Relaxed crystal structures

MgZrTa2N4 (P-3m1), relaxed in r2SCAN:
{"group": "P-3m1", "cell": {"a": 3.065, "c": 10.595}, "sites": [["Mg", "1a", 0, 0, 0], ["Zr", "1b", 0, 0, 0.5], ["Ta", "2d", "1/3", "2/3", 0.2471], ["N", "2d", "2/3", "1/3", 0.1259], ["N", "2d", "2/3", "1/3", 0.3729]]}

Al4Zr3Ta3N12 (R-3m), relaxed in r2SCAN:
{"group": "R-3m", "cell": {"a": 3.275, "c": 79.995}, "sites": [["Ta", "3a", 0, 0, 0], ["Zr", "3b", 0, 0, 0.5], ["Zr", "6c", 0, 0, 0.3659], ["Ta", "6c", 0, 0, 0.1311], ["Al", "6c", 0, 0, 0.0687], ["Al", "6c", 0, 0, 0.4321], ["N", "6c", 0, 0, 0.6818], ["N", "6c", 0, 0, 0.0449], ["N", "6c", 0, 0, 0.4081], ["N", "6c", 0, 0, 0.1041], ["N", "6c", 0, 0, 0.4603], ["N", "6c", 0, 0, 0.8184]]}

Al2Zr2TaN6 (R-3m), no spin, relaxed in r2SCAN:
{"group": "R-3m", "cell": {"a": 3.32, "c": 38.696}, "sites": [["Al", "6c", 0, 0, 0.3597], ["Zr", "6c", 0, 0, 0.2392], ["Ta", "3b", 0, 0, 0.5], ["N", "6c", 0, 0, 0.1373], ["N", "6c", 0, 0, 0.3063], ["N", "6c", 0, 0, 0.4115]]}

BeZrTa2N4 (P2/m), relaxed in r2SCAN:
{"group": "P2/m", "cell": {"a": 5.366, "b": 3.012, "c": 10.487, "beta": 99.48}, "sites": [["Be", "2m", 0.2887, 0, 0.0333], ["N", "2m", 0.6985, 0, 0.1202], ["N", "2n", 0.2247, 0.5, 0.1145], ["Ta", "2m", 0.0764, 0, 0.2389], ["Ta", "2n", 0.5842, 0.5, 0.2416], ["N", "2m", 0.7904, 0, 0.3693], ["N", "2n", 0.2864, 0.5, 0.3695], ["Zr", "1g", 0.5, 0, 0.5], ["Zr", "1f", 0, 0.5, 0.5]]}

BeScTa2N4 (P2/m), no spin, relaxed in r2SCAN:
{"group": "P2/m", "cell": {"a": 5.29, "b": 2.992, "c": 10.43, "beta": 100.03}, "sites": [["Be", "2m", 0.302, 0, 0.0373], ["N", "2m", 0.687, 0, 0.119], ["N", "2n", 0.2181, 0.5, 0.1156], ["Ta", "2m", 0.0722, 0, 0.2388], ["Ta", "2n", 0.5807, 0.5, 0.2425], ["N", "2m", 0.7896, 0, 0.3713], ["N", "2n", 0.2868, 0.5, 0.3708], ["Sc", "1g", 0.5, 0, 0.5], ["Sc", "1f", 0, 0.5, 0.5]]}

LaZr5N8 (P21/m), relaxed in r2SCAN:
{"group": "P2_1/m", "cell": {"a": 9.427, "b": 3.262, "c": 11.58, "beta": 90.97}, "sites": [["La", "2e", 0.7467, 0.25, 0.6535], ["Zr", "2e", 0.2558, 0.25, 0.8435], ["Zr", "2e", 0.4258, 0.25, 0.1099], ["Zr", "2e", 0.9231, 0.25, 0.3859], ["Zr", "2e", 0.4085, 0.25, 0.6048], ["Zr", "2e", 0.9207, 0.25, 0.8925], ["N", "2e", 0.2116, 0.25, 0.1683], ["N", "2e", 0.7185, 0.25, 0.3003], ["N", "2e", 0.141, 0.25, 0.4888], ["N", "2e", 0.6416, 0.25, 0.0338], ["N", "2e", 0.505, 0.25, 0.7911], ["N", "2e", 0.0176, 0.25, 0.7224], ["N", "2e", 0.4395, 0.25, 0.4172], ["N", "2e", 0.9071, 0.25, 0.0815]]}

Zr4AsN3 (P63/mmc), relaxed in r2SCAN:
{"group": "P6_3/mmc", "cell": {"a": 3.332, "c": 23.056}, "sites": [["Zr", "4f", "1/3", "2/3", 0.0583], ["Zr", "4e", 0, 0, 0.1664], ["As", "2c", "1/3", "2/3", 0.25], ["N", "2a", 0, 0, 0], ["N", "4f", "2/3", "1/3", 0.1114]]}

Zr4SbN3 (P63/mmc), relaxed in r2SCAN:
{"group": "P6_3/mmc", "cell": {"a": 3.324, "c": 24.405}, "sites": [["Zr", "4f", "1/3", "2/3", 0.0551], ["Zr", "4e", 0, 0, 0.1569], ["Sb", "2c", "1/3", "2/3", 0.25], ["N", "2a", 0, 0, 0], ["N", "4f", "2/3", "1/3", 0.1051]]}

Hf6Zr7AsN12 (P-6m2), relaxed in r2SCAN:
{"group": "P-6m2", "cell": {"a": 3.213, "c": 36.079}, "sites": [["As", "1a", 0, 0, 0], ["Zr", "2h", "1/3", "2/3", 0.0555], ["N", "2i", "2/3", "1/3", 0.0941], ["Hf", "2g", 0, 0, 0.1279], ["N", "2h", "1/3", "2/3", 0.163], ["Zr", "2i", "2/3", "1/3", 0.2029], ["N", "2h", "1/3", "2/3", 0.2429], ["Hf", "2g", 0, 0, 0.2768], ["N", "2i", "2/3", "1/3", 0.3112], ["Zr", "2h", "1/3", "2/3", 0.3514], ["N", "2i", "2/3", "1/3", 0.3915], ["Hf", "2g", 0, 0, 0.4256], ["N", "2h", "1/3", "2/3", 0.4598], ["Zr", "1f", "2/3", "1/3", 0.5]]}

Hf6Zr7AsN12 (P-6m2), relaxed in PBEsol:
{"group": "P-6m2", "cell": {"a": 3.192, "c": 35.773}, "sites": [["As", "1a", 0, 0, 0], ["Zr", "2h", "1/3", "2/3", 0.056], ["N", "2i", "2/3", "1/3", 0.0938], ["Hf", "2g", 0, 0, 0.1281], ["N", "2h", "1/3", "2/3", 0.1639], ["Zr", "2i", "2/3", "1/3", 0.2032], ["N", "2h", "1/3", "2/3", 0.2425], ["Hf", "2g", 0, 0, 0.277], ["N", "2i", "2/3", "1/3", 0.312], ["Zr", "2h", "1/3", "2/3", 0.3515], ["N", "2i", "2/3", "1/3", 0.391], ["Hf", "2g", 0, 0, 0.4257], ["N", "2h", "1/3", "2/3", 0.4605], ["Zr", "1f", "2/3", "1/3", 0.5]]}

Zr4SiN3 (P63/mmc), relaxed in r2SCAN:
{"group": "P6_3/mmc", "cell": {"a": 3.252, "c": 24.048}, "sites": [["Zr", "4f", "1/3", "2/3", 0.0561], ["Zr", "4e", 0, 0, 0.1631], ["Si", "2c", "1/3", "2/3", 0.25], ["N", "2a", 0, 0, 0], ["N", "4f", "2/3", "1/3", 0.1091]]}

CuSc7Zr8N16 (P-3m1), relaxed in r2SCAN:
{"group": "P-3m1", "cell": {"a": 3.227, "c": 42.423}, "sites": [["Cu", "1a", 0, 0, 0], ["N", "2c", 0, 0, 0.0434], ["Zr", "2d", "1/3", "2/3", 0.0655], ["N", "2d", "2/3", "1/3", 0.0998], ["Sc", "2c", 0, 0, 0.1296], ["N", "2d", "1/3", "2/3", 0.1608], ["Zr", "2d", "2/3", "1/3", 0.1918], ["N", "2c", 0, 0, 0.2226], ["Sc", "2d", "1/3", "2/3", 0.2534], ["N", "2d", "2/3", "1/3", 0.2843], ["Zr", "2c", 0, 0, 0.3151], ["N", "2d", "1/3", "2/3", 0.3459], ["Sc", "2d", "2/3", "1/3", 0.3767], ["N", "2c", 0, 0, 0.4076], ["Zr", "2d", "1/3", "2/3", 0.4383], ["N", "2d", "2/3", "1/3", 0.4692], ["Sc", "1b", 0, 0, 0.5]]}

CuSc7Zr4N12 (R-3m), relaxed in r2SCAN:
{"group": "R-3m", "cell": {"a": 3.223, "c": 95.524}, "sites": [["Cu", "3a", 0, 0, 0], ["N", "6c", 0, 0, 0.0193], ["Zr", "6c", 0, 0, 0.6958], ["N", "6c", 0, 0, 0.3777], ["Sc", "6c", 0, 0, 0.0576], ["N", "6c", 0, 0, 0.7381], ["Zr", "6c", 0, 0, 0.4186], ["N", "6c", 0, 0, 0.0988], ["Sc", "6c", 0, 0, 0.7796], ["N", "6c", 0, 0, 0.4593], ["Sc", "6c", 0, 0, 0.1398], ["N", "6c", 0, 0, 0.8198], ["Sc", "3b", 0, 0, 0.5]]}

CuSc7Zr8N16 (I4/mmm), relaxed in r2SCAN:
{"group": "I4/mmm", "cell": {"a": 9.086, "c": 9.037}, "sites": [["Cu", "2a", 0, 0, 0], ["Sc", "2b", 0, 0, 0.5], ["Sc", "4c", 0, 0.5, 0], ["Sc", "8h", 0.2485, 0.2485, 0], ["Zr", "16n", 0, 0.2478, 0.2471], ["N", "8i", 0.2596, 0, 0], ["N", "8j", 0.2507, 0.5, 0], ["N", "4e", 0, 0, 0.2582], ["N", "4d", 0, 0.5, 0.25], ["N", "8f", 0.25, 0.25, 0.25]]}

CuSc7Zr8N16 (Cm), relaxed in r2SCAN:
{"group": "Cm", "cell": {"a": 9.04, "b": 12.852, "c": 7.856, "beta": 125}, "sites": [["Cu", "2a", 0, 0, 0], ["Sc", "2a", 0.1915, 0, 0.4339], ["Sc", "2a", 0.4394, 0, 0.9314], ["Sc", "2a", 0.6932, 0, 0.4368], ["Sc", "4b", 0.1907, 0.249, 0.4313], ["Sc", "4b", 0.4395, 0.2516, 0.9296], ["Zr", "4b", 0.0617, 0.1242, 0.6833], ["Zr", "4b", 0.0715, 0.3765, 0.6847], ["Zr", "4b", 0.315, 0.125, 0.181], ["Zr", "4b", 0.3158, 0.3767, 0.1783], ["N", "2a", 0.1966, 0, 0.9306], ["N", "2a", 0.4413, 0, 0.4321], ["N", "2a", 0.6801, 0, 0.93], ["N", "2a", 0.9407, 0, 0.4318], ["N", "4b", 0.0649, 0.3751, 0.1805], ["N", "4b", 0.0697, 0.1297, 0.1905], ["N", "4b", 0.1909, 0.25, 0.932], ["N", "4b", 0.3087, 0.369, 0.669], ["N", "4b", 0.3155, 0.1244, 0.6824], ["N", "4b", 0.4405, 0.2502, 0.4312]]}
